Relaxed structures from a DFT study of AlH(CH3)I adsorbed on Al-terminated Al3Ta(110)

They can include metastable forms and reference structures, such as a clean host or a free molecule. Learned potentials proposed many of the starting structures, and made any amorphous part.

A slab (Al67CH4ITa18), relaxed in rev-vdW-DF2 with the first 48 atoms held:
91
Lattice="10.8783 0 0 -2.7196 12.8247 0 0 0 25" pbc="T T F"
Al 1.36 2.138 6
Al 4.079 2.138 6
Al 6.799 2.138 6
Al 9.518 2.138 6
Al -1.36 6.412 6
Al 1.36 6.412 6
Al 4.079 6.412 6
Al 6.799 6.412 6
Al -1.36 10.687 6
Al 1.36 10.687 6
Al 4.079 10.687 6
Al 6.799 10.687 6
Al 0 0 7.36
Ta 2.72 0 7.36
Al 5.439 0 7.36
Ta 8.159 0 7.36
Ta 0 4.275 7.36
Al 2.72 4.275 7.36
Ta 5.439 4.275 7.36
Al 8.159 4.275 7.36
Al 0 8.55 7.36
Ta 2.72 8.55 7.36
Al 5.439 8.55 7.36
Ta 8.159 8.55 7.36
Al 1.36 2.138 8.72
Al 4.079 2.138 8.72
Al 6.799 2.138 8.72
Al 9.518 2.138 8.72
Al -1.36 6.412 8.72
Al 1.36 6.412 8.72
Al 4.079 6.412 8.72
Al 6.799 6.412 8.72
Al -1.36 10.687 8.72
Al 1.36 10.687 8.72
Al 4.079 10.687 8.72
Al 6.799 10.687 8.72
Ta 0 0 10.079
Al 2.72 0 10.079
Ta 5.439 0 10.079
Al 8.159 0 10.079
Al 0 4.275 10.079
Ta 2.72 4.275 10.079
Al 5.439 4.275 10.079
Ta 8.159 4.275 10.079
Ta 0 8.55 10.079
Al 2.72 8.55 10.079
Ta 5.439 8.55 10.079
Al 8.159 8.55 10.079
Al 1.363 2.134 11.415
Al 4.081 2.135 11.413
Al 6.799 2.139 11.412
Al 9.519 2.142 11.418
Al -1.358 6.416 11.424
Al 1.355 6.41 11.398
Al 4.077 6.409 11.413
Al 6.801 6.415 11.397
Al -1.361 10.684 11.446
Al 1.355 10.692 11.407
Al 4.077 10.689 11.41
Al 6.8 10.683 11.38
Ta 8.158 0.004 12.784
Ta 0.009 4.289 12.781
Ta 5.441 4.272 12.79
Ta 2.711 8.546 12.779
Ta 8.139 8.547 12.811
Ta 0.012 12.82 12.79
Al 0.007 0.001 13.041
Al 5.445 0.007 12.999
Al 2.726 4.265 12.998
Al 8.166 4.288 13.029
Al 5.414 8.55 12.97
Al -0.012 8.556 12.995
Al 1.38 6.403 14.02
Al 6.77 6.412 14.01
Al 1.385 10.698 14.034
Al 4.068 10.688 14.046
Al 6.757 10.708 13.971
Al 1.355 2.145 14.057
Al 4.074 2.127 14.05
Al 6.805 2.142 14.052
Al 9.526 2.152 14.058
Al -1.339 6.398 14.136
Al 4.075 6.413 14.055
Al -1.317 10.725 14.189
Al 8.272 8.829 15.583
H -1.469 10.213 15.847
H 6.034 8.508 16.846
I -1.082 6.894 16.872
H 6.511 10.22 16.922
C 6.896 9.186 16.965
H 7.314 9.034 17.972

A slab (Al67CH4ITa18), relaxed in rev-vdW-DF2 with the first 48 atoms held:
91
Lattice="10.8783 0 0 -2.7196 12.8247 0 0 0 25" pbc="T T F"
Al 1.36 2.138 6
Al 4.079 2.138 6
Al 6.799 2.138 6
Al 9.518 2.138 6
Al -1.36 6.412 6
Al 1.36 6.412 6
Al 4.079 6.412 6
Al 6.799 6.412 6
Al -1.36 10.687 6
Al 1.36 10.687 6
Al 4.079 10.687 6
Al 6.799 10.687 6
Al 0 0 7.36
Ta 2.72 0 7.36
Al 5.439 0 7.36
Ta 8.159 0 7.36
Ta 0 4.275 7.36
Al 2.72 4.275 7.36
Ta 5.439 4.275 7.36
Al 8.159 4.275 7.36
Al 0 8.55 7.36
Ta 2.72 8.55 7.36
Al 5.439 8.55 7.36
Ta 8.159 8.55 7.36
Al 1.36 2.138 8.72
Al 4.079 2.138 8.72
Al 6.799 2.138 8.72
Al 9.518 2.138 8.72
Al -1.36 6.412 8.72
Al 1.36 6.412 8.72
Al 4.079 6.412 8.72
Al 6.799 6.412 8.72
Al -1.36 10.687 8.72
Al 1.36 10.687 8.72
Al 4.079 10.687 8.72
Al 6.799 10.687 8.72
Ta 0 0 10.079
Al 2.72 0 10.079
Ta 5.439 0 10.079
Al 8.159 0 10.079
Al 0 4.275 10.079
Ta 2.72 4.275 10.079
Al 5.439 4.275 10.079
Ta 8.159 4.275 10.079
Ta 0 8.55 10.079
Al 2.72 8.55 10.079
Ta 5.439 8.55 10.079
Al 8.159 8.55 10.079
Al 1.361 2.141 11.424
Al 4.075 2.136 11.398
Al 6.796 2.134 11.413
Al 9.521 2.14 11.397
Al -1.358 6.408 11.38
Al 1.359 6.409 11.446
Al 4.075 6.417 11.407
Al 6.797 6.414 11.41
Al -1.36 10.692 11.418
Al 1.362 10.684 11.415
Al 4.081 10.685 11.413
Al 6.799 10.689 11.412
Ta 2.728 0.014 12.781
Ta -0.02 4.272 12.812
Ta 5.43 4.271 12.779
Ta 2.731 8.545 12.79
Ta 8.158 8.554 12.784
Ta 5.441 12.821 12.79
Al 0.007 0.013 13.029
Al 2.707 4.282 12.995
Al 8.133 4.274 12.971
Al 0.007 8.551 13.04
Al 5.445 8.557 12.999
Al 2.726 12.815 12.998
Al 4.099 2.128 14.021
Al 9.489 2.138 14.01
Al 4.104 6.423 14.034
Al 6.787 6.413 14.046
Al 9.476 6.433 13.971
Al 1.38 2.123 14.136
Al 6.794 2.138 14.055
Al -1.352 10.701 14.058
Al 1.355 10.695 14.057
Al 4.074 10.677 14.05
Al 6.805 10.691 14.053
Al 1.403 6.451 14.188
Al 0.116 4.554 15.583
H 1.252 5.94 15.847
I 1.643 2.62 16.871
H 8.788 4.191 16.886
H 9.198 5.92 16.902
C 9.624 4.905 16.972
H -0.818 4.801 17.977

A slab (Al67CH4ITa18), relaxed in rev-vdW-DF2 with the first 48 atoms held:
91
Lattice="10.8783 0 0 -2.7196 12.8247 0 0 0 25" pbc="T T F"
Al 1.36 2.138 6
Al 4.079 2.138 6
Al 6.799 2.138 6
Al 9.518 2.138 6
Al -1.36 6.412 6
Al 1.36 6.412 6
Al 4.079 6.412 6
Al 6.799 6.412 6
Al -1.36 10.687 6
Al 1.36 10.687 6
Al 4.079 10.687 6
Al 6.799 10.687 6
Al 0 0 7.36
Ta 2.72 0 7.36
Al 5.439 0 7.36
Ta 8.159 0 7.36
Ta 0 4.275 7.36
Al 2.72 4.275 7.36
Ta 5.439 4.275 7.36
Al 8.159 4.275 7.36
Al 0 8.55 7.36
Ta 2.72 8.55 7.36
Al 5.439 8.55 7.36
Ta 8.159 8.55 7.36
Al 1.36 2.138 8.72
Al 4.079 2.138 8.72
Al 6.799 2.138 8.72
Al 9.518 2.138 8.72
Al -1.36 6.412 8.72
Al 1.36 6.412 8.72
Al 4.079 6.412 8.72
Al 6.799 6.412 8.72
Al -1.36 10.687 8.72
Al 1.36 10.687 8.72
Al 4.079 10.687 8.72
Al 6.799 10.687 8.72
Ta 0 0 10.079
Al 2.72 0 10.079
Ta 5.439 0 10.079
Al 8.159 0 10.079
Al 0 4.275 10.079
Ta 2.72 4.275 10.079
Al 5.439 4.275 10.079
Ta 8.159 4.275 10.079
Ta 0 8.55 10.079
Al 2.72 8.55 10.079
Ta 5.439 8.55 10.079
Al 8.159 8.55 10.079
Al 1.361 2.14 11.393
Al 4.078 2.136 11.415
Al 6.799 2.136 11.417
Al 9.518 2.139 11.406
Al -1.358 6.406 11.415
Al 1.359 6.406 11.431
Al 4.08 6.419 11.4
Al 6.801 6.415 11.395
Al -1.358 10.685 11.417
Al 1.36 10.687 11.413
Al 4.081 10.694 11.411
Al 6.797 10.69 11.413
Ta 8.158 0 12.791
Ta 0.001 4.279 12.829
Ta 5.438 4.277 12.779
Ta 8.153 8.536 12.774
Ta 2.734 8.552 12.78
Ta 0.002 12.821 12.792
Al 5.441 0.001 13.009
Al 2.726 4.304 12.995
Al 8.15 4.291 12.979
Al -0.004 8.527 13.038
Al 5.445 8.567 12.987
Al 8.156 12.809 13.018
Al 1.377 2.113 14.002
Al 4.088 2.141 14.048
Al 9.499 2.131 14.028
Al 4.116 6.433 14.024
Al 6.781 6.424 14.021
Al 4.08 10.681 14.048
Al 6.796 2.144 14.06
Al 9.47 6.421 14.115
Al 1.428 6.484 14.148
Al -1.363 10.674 14.056
Al 1.359 10.68 14.052
Al 6.807 10.676 14.053
Al 0.346 4.546 15.591
H 1.319 6.051 15.807
H 2.039 3.01 16.844
I 9.153 5.902 16.855
C 1.046 3.434 17.07
H 0.366 2.597 17.295
H 1.144 4.043 17.982

A slab (Al67CH4ITa18), relaxed in rev-vdW-DF2 with the first 48 atoms held:
91
Lattice="10.8783 0 0 -2.7196 12.8247 0 0 0 25" pbc="T T F"
Al 1.36 2.138 6
Al 4.079 2.138 6
Al 6.799 2.138 6
Al 9.518 2.138 6
Al -1.36 6.412 6
Al 1.36 6.412 6
Al 4.079 6.412 6
Al 6.799 6.412 6
Al -1.36 10.687 6
Al 1.36 10.687 6
Al 4.079 10.687 6
Al 6.799 10.687 6
Al 0 0 7.36
Ta 2.72 0 7.36
Al 5.439 0 7.36
Ta 8.159 0 7.36
Ta 0 4.275 7.36
Al 2.72 4.275 7.36
Ta 5.439 4.275 7.36
Al 8.159 4.275 7.36
Al 0 8.55 7.36
Ta 2.72 8.55 7.36
Al 5.439 8.55 7.36
Ta 8.159 8.55 7.36
Al 1.36 2.138 8.72
Al 4.079 2.138 8.72
Al 6.799 2.138 8.72
Al 9.518 2.138 8.72
Al -1.36 6.412 8.72
Al 1.36 6.412 8.72
Al 4.079 6.412 8.72
Al 6.799 6.412 8.72
Al -1.36 10.687 8.72
Al 1.36 10.687 8.72
Al 4.079 10.687 8.72
Al 6.799 10.687 8.72
Ta 0 0 10.079
Al 2.72 0 10.079
Ta 5.439 0 10.079
Al 8.159 0 10.079
Al 0 4.275 10.079
Ta 2.72 4.275 10.079
Al 5.439 4.275 10.079
Ta 8.159 4.275 10.079
Ta 0 8.55 10.079
Al 2.72 8.55 10.079
Ta 5.439 8.55 10.079
Al 8.159 8.55 10.079
Al 1.363 2.14 11.408
Al 4.085 2.142 11.407
Al 6.799 2.133 11.444
Al 9.516 2.133 11.381
Al 1.359 6.415 11.411
Al 4.079 6.416 11.416
Al 6.797 6.408 11.419
Al 9.517 6.412 11.412
Al -1.358 10.685 11.415
Al 1.363 10.685 11.397
Al 4.078 10.69 11.426
Al 6.798 10.69 11.397
Ta 0.001 4.28 12.784
Ta 5.429 4.269 12.791
Ta 8.157 8.546 12.792
Ta 2.71 8.564 12.779
Ta 0.009 12.823 12.779
Ta 5.459 12.821 12.811
Al 0.026 -0.001 12.971
Al 5.451 0.006 12.995
Al 2.715 4.288 13.004
Al 8.15 4.269 13.035
Al -0.007 8.543 12.997
Al 5.432 8.561 13.03
Al 1.372 2.139 14.044
Al 4.053 2.147 14.034
Al 9.564 2.159 13.971
Al 1.368 6.428 14.05
Al 1.341 10.676 14.02
Al 6.826 10.689 14.011
Al -1.36 6.412 14.052
Al 4.077 6.417 14.056
Al 6.79 6.409 14.06
Al -1.355 10.688 14.056
Al 4.057 10.671 14.138
Al 6.757 2.172 14.188
Al 8.049 0.281 15.583
H 6.91 1.663 15.847
H 7.589 12.818 16.819
H 9.791 1.692 16.921
I 3.81 11.172 16.875
C 9.432 0.649 16.955
H 9.03 0.477 17.965

A slab (Al67CH4ITa18), relaxed in rev-vdW-DF2 with the first 48 atoms held:
91
Lattice="10.8783 0 0 -2.7196 12.8247 0 0 0 25" pbc="T T F"
Al 1.36 2.138 6
Al 4.079 2.138 6
Al 6.799 2.138 6
Al 9.518 2.138 6
Al -1.36 6.412 6
Al 1.36 6.412 6
Al 4.079 6.412 6
Al 6.799 6.412 6
Al -1.36 10.687 6
Al 1.36 10.687 6
Al 4.079 10.687 6
Al 6.799 10.687 6
Al 0 0 7.36
Ta 2.72 0 7.36
Al 5.439 0 7.36
Ta 8.159 0 7.36
Ta 0 4.275 7.36
Al 2.72 4.275 7.36
Ta 5.439 4.275 7.36
Al 8.159 4.275 7.36
Al 0 8.55 7.36
Ta 2.72 8.55 7.36
Al 5.439 8.55 7.36
Ta 8.159 8.55 7.36
Al 1.36 2.138 8.72
Al 4.079 2.138 8.72
Al 6.799 2.138 8.72
Al 9.518 2.138 8.72
Al -1.36 6.412 8.72
Al 1.36 6.412 8.72
Al 4.079 6.412 8.72
Al 6.799 6.412 8.72
Al -1.36 10.687 8.72
Al 1.36 10.687 8.72
Al 4.079 10.687 8.72
Al 6.799 10.687 8.72
Ta 0 0 10.079
Al 2.72 0 10.079
Ta 5.439 0 10.079
Al 8.159 0 10.079
Al 0 4.275 10.079
Ta 2.72 4.275 10.079
Al 5.439 4.275 10.079
Ta 8.159 4.275 10.079
Ta 0 8.55 10.079
Al 2.72 8.55 10.079
Ta 5.439 8.55 10.079
Al 8.159 8.55 10.079
Al 1.36 2.141 11.417
Al 4.078 2.136 11.41
Al 6.799 2.139 11.414
Al 9.518 2.139 11.419
Al -1.36 6.411 11.434
Al 1.357 6.408 11.403
Al 4.077 6.412 11.406
Al 6.8 6.418 11.386
Al -1.363 10.683 11.388
Al 1.358 10.688 11.415
Al 4.081 10.696 11.409
Al 6.798 10.689 11.437
Ta 2.719 0 12.789
Ta 8.146 0.002 12.787
Ta 0.005 4.29 12.803
Ta 5.436 4.274 12.788
Ta 2.719 8.549 12.776
Ta 8.142 8.549 12.796
Al 5.43 0.006 13.002
Al 2.72 4.269 12.999
Al 8.172 4.282 13.042
Al 0 8.524 12.963
Al 5.428 8.587 12.99
Al 8.158 12.819 13.026
Al 1.376 6.412 14.034
Al 4.07 6.417 14.034
Al 6.769 6.379 13.98
Al -1.327 10.671 13.995
Al 4.05 10.706 14.041
Al 1.353 2.146 14.056
Al 4.077 2.14 14.052
Al 6.804 2.133 14.051
Al 9.519 2.139 14.064
Al 1.358 10.676 14.054
Al -1.341 6.455 14.162
Al 6.774 10.77 14.185
Al 7.583 8.613 15.527
H 7.052 10.346 15.85
H 5.224 8.075 16.501
I -1.053 7.649 16.827
C 6.259 7.832 16.794
H 6.343 6.742 16.93
H 6.449 8.292 17.779
